Relaxed surfaces of Sr2AlSbO6 (Fm-3m)

Miller indices refer to the conventional cell with roughly a = 7.8 Å. A slab's termination, or an adsorbate's site, needn't be the most stable one. Unless it was free, the lattice is the bulk crystal's, which may come from another functional.

A (310) slab (9 Al, 54 O, 9 Sb and 18 Sr atoms), relaxed in r2SCAN:
90
Lattice="7.7713 0 0 0 12.2875 0 0 0 26.5119" pbc="T T F"
O 0 2.201 7.793
O 3.886 8.097 7.776
O 1.765 9.762 8.273
O 6.006 9.762 8.273
Sb 3.886 9.872 8.375
Sr 1.788 3.765 8.514
Sr 5.983 3.765 8.514
Al 0 10.051 8.603
O 3.886 11.74 8.793
O 3.886 5.388 8.877
O 0 5.53 8.972
O 0 11.671 9.18
Sr 1.989 7.32 9.426
Sr 5.782 7.32 9.426
Sb 0 1.287 9.479
O 2.035 1.326 9.572
O 5.736 1.326 9.572
Al 3.886 1.153 9.73
O 0 9.007 10.062
O 3.886 2.995 10.155
O 0 3.132 10.279
O 3.886 9.41 10.263
O 1.92 4.909 10.823
Sb 3.886 4.919 10.775
O 5.852 4.909 10.823
Al 0 4.975 10.768
Sr 1.934 11.107 10.819
Sr 5.837 11.107 10.819
O 3.886 6.847 11.275
O 3.886 0.442 11.36
O 0 0.725 11.451
O 0 6.693 11.484
Sr 1.884 2.491 12.035
Sr 5.888 2.491 12.035
Sb 0 8.57 11.999
O 1.973 8.615 11.988
Al 3.886 8.607 12.018
O 5.798 8.615 11.988
O 0 10.491 12.503
O 0 4.265 12.635
O 3.886 4.387 12.684
O 3.886 10.383 12.79
Al 0 0 13.256
O 1.911 0 13.256
Sb 3.886 0 13.256
O 5.86 0 13.256
Sr 1.936 6.144 13.256
Sr 5.835 6.144 13.256
O 3.886 1.905 13.722
O 3.886 7.901 13.828
O 0 8.022 13.876
O 0 1.796 14.009
Sb 0 3.718 14.513
O 1.973 3.673 14.524
Al 3.886 3.68 14.493
O 5.798 3.673 14.524
Sr 1.884 9.796 14.477
Sr 5.888 9.796 14.477
O 0 5.595 15.028
O 0 11.562 15.061
O 3.886 5.441 15.237
O 3.886 11.845 15.152
Sr 1.934 1.181 15.693
Sr 5.837 1.181 15.693
Al 0 7.313 15.744
O 1.92 7.379 15.689
Sb 3.886 7.369 15.737
O 5.852 7.379 15.689
O 3.886 2.877 16.249
O 0 9.156 16.233
O 0 3.28 16.449
O 3.886 9.292 16.357
Al 3.886 11.134 16.782
O 2.035 10.961 16.94
O 5.736 10.961 16.94
Sb 0 11 17.033
Sr 1.989 4.968 17.086
Sr 5.782 4.968 17.086
O 0 0.617 17.332
O 0 6.758 17.54
O 3.886 6.899 17.635
O 3.886 0.547 17.719
Al 0 2.236 17.909
Sr 1.788 8.523 17.998
Sr 5.983 8.523 17.998
Sb 3.886 2.416 18.137
O 1.765 2.526 18.239
O 6.006 2.526 18.239
O 3.886 4.191 18.736
O 0 10.087 18.719

A (211) slab (7 Al, 42 O, 7 Sb and 14 Sr atoms), relaxed in r2SCAN:
70
Lattice="5.4951 0 0 0 13.4603 0 0 0 26.527" pbc="T T F"
O 2.452 10.145 7.219
O 3.298 3.53 7.635
Sr 2.796 1.376 8.207
Sr 2.74 7.891 8.396
O 0.346 1.276 8.628
O 5.317 8.077 8.614
Sb 2.728 11.299 8.621
Al 2.709 4.595 8.786
O 1.284 5.638 8.923
O 4.14 12.504 8.85
O 3.945 5.696 9.406
O 1.284 12.19 9.452
Sr 5.359 3.33 9.754
Al 0.048 0.17 9.969
Sb 0.01 6.758 10.007
O 2.977 10.029 10.046
O 2.419 3.462 10.165
Sr 0.015 10.017 10.211
O 4.005 1.164 10.641
O 1.54 7.859 10.733
O 1.286 1.006 11.13
O 4.213 7.841 11.115
O 0.205 5.556 11.58
O 5.256 12.325 11.616
Sb 2.701 2.245 11.677
Sr 2.754 5.64 11.739
Al 2.785 8.904 11.701
Sr 2.728 12.404 11.749
O 1.388 10.126 12.317
O 4.172 3.391 12.352
O 4.076 10.031 12.579
O 1.382 3.318 12.702
O 2.949 1.09 13.27
Sr 5.465 1.171 13.254
Al 0 4.487 13.264
Sr 0.03 7.802 13.273
O 2.546 7.884 13.257
Sb 0 11.217 13.264
O 4.113 5.656 13.825
O 1.419 12.403 13.948
O 1.323 5.582 14.175
O 4.107 12.308 14.21
Al 2.71 0.069 14.826
Sr 2.742 3.334 14.788
Sr 2.767 10.03 14.778
O 5.291 3.417 14.947
Sb 2.794 6.728 14.851
O 0.239 10.109 14.911
O 1.282 1.133 15.412
O 4.209 7.968 15.397
O 3.955 1.115 15.794
O 1.49 7.809 15.886
Sr 5.48 12.417 16.316
O 3.076 5.511 16.362
Sb 5.485 2.216 16.52
O 2.518 12.404 16.481
Al 5.447 8.804 16.558
Sr 0.136 5.644 16.773
O 1.55 3.277 17.121
O 4.211 10.244 17.075
O 4.212 3.335 17.604
Al 2.787 4.378 17.741
O 1.355 9.93 17.677
O 0.178 0.897 17.913
O 5.149 7.698 17.899
Sb 2.768 11.135 17.906
Sr 2.755 1.083 18.131
Sr 2.699 7.597 18.32
O 2.198 5.443 18.892
O 3.043 12.289 19.308

A (311) slab (5 Al, 30 O, 5 Sb and 10 Sr atoms), relaxed in r2SCAN with the first 20 atoms held:
50
Lattice="5.4951 0 0 -2.7476 9.1127 0 0 0 26.5552" pbc="T T F"
Al 0 0 11.215
O 1.354 1.225 11.792
O 4.141 1.225 11.792
O 0 5.787 11.826
Sr 2.748 5.799 11.8
Sb 2.748 2.485 12.386
O 2.748 8.296 12.947
O 1.354 3.746 12.98
O 4.141 3.746 12.98
Sr 0 8.284 12.972
Al 0 4.971 13.558
Sr 0 1.657 14.144
O -1.354 6.195 14.135
O 1.354 6.195 14.135
O 2.748 1.645 14.169
Sb 2.748 7.456 14.729
Sr 2.748 4.142 15.315
O 0 4.154 15.29
O -1.354 8.716 15.324
O 1.354 8.716 15.324
Sb 0 2.001 7.601
O 1.461 2.987 8.333
O 4.034 2.987 8.333
O 0 7.653 8.299
Sr 2.748 7.443 8.449
Al 2.748 4.098 9.049
O 0 0.768 9.172
O -1.471 5.418 9.39
O 1.471 5.418 9.39
Sr 2.748 0.801 9.546
Sb 0 6.632 9.966
O 2.748 3.322 10.635
O -1.414 7.919 10.595
O 1.414 7.919 10.595
Sr 0 3.374 10.732
Al 2.748 0.828 15.974
O 1.412 2.122 16.386
O 4.083 2.122 16.386
O 2.748 6.589 16.468
Sr 0 6.862 16.881
Sb 0 3.305 17.118
O 2.748 0.112 17.648
O 1.423 4.546 17.729
O 4.072 4.546 17.729
Sr 2.748 9.077 17.781
Al 2.748 5.695 18.026
Sr 2.748 2.301 18.662
O 0 2.262 18.755
O -1.975 7.006 19.013
O 1.975 7.006 19.013

A (210) slab (6 Al, 36 O, 6 Sb and 12 Sr atoms), relaxed in r2SCAN with the first 30 atoms held:
60
Lattice="7.7713 0 0 -3.8857 8.6886 0 0 0 26.7327" pbc="T T F"
O 0 0.856 11.226
O 3.886 0.881 11.175
O -1.915 5.213 11.2
Al 0 5.213 11.2
O 1.915 5.213 11.2
Sb 3.886 5.213 11.2
Sr 1.943 2.607 12.069
Sr 5.828 2.607 12.069
O 0 6.926 12.057
O 3.886 6.976 12.082
Al 0 0 12.938
O 1.915 0 12.938
Sb 3.886 0 12.938
O 5.856 0 12.938
O 0 4.357 12.913
O 3.886 4.332 12.963
O 0 1.713 13.795
O 3.886 1.763 13.82
Sr -1.943 6.082 13.807
Sr 1.943 6.082 13.807
Sb 0 3.475 14.676
O 1.971 3.475 14.676
Al 3.886 3.475 14.676
O 5.8 3.475 14.676
O 0 7.807 14.701
O 3.886 7.832 14.651
Sr 1.943 0.869 15.545
Sr 5.828 0.869 15.545
O 3.886 5.188 15.532
O 0 5.238 15.557
O 0 2.98 7.827
Sr -1.767 4.419 8.749
Sr 1.767 4.419 8.749
O 3.886 8.619 8.69
Sb 0 1.71 9.273
O 2.184 1.716 9.257
O 5.587 1.716 9.257
O 3.886 5.951 9.403
O 0 5.986 9.468
Al 3.886 1.839 9.722
Sr -2.052 7.774 10.227
Sr 2.052 7.774 10.227
O 3.886 3.465 10.32
O 0 3.388 10.425
Al 0 7.013 16.264
O 3.886 2.592 16.396
O -1.831 6.877 16.416
O 1.831 6.877 16.416
O 0 2.743 16.504
Sb 3.886 6.937 16.494
O 0 0.077 17.063
O 0 8.683 17.317
Sr 2.137 4.366 17.382
Sr 5.634 4.366 17.382
Al 0 1.581 17.868
O 3.886 5.931 18.091
Sb 3.886 1.707 18.161
O 1.764 1.824 18.214
O 6.007 1.824 18.214
O 3.886 3.322 19.081
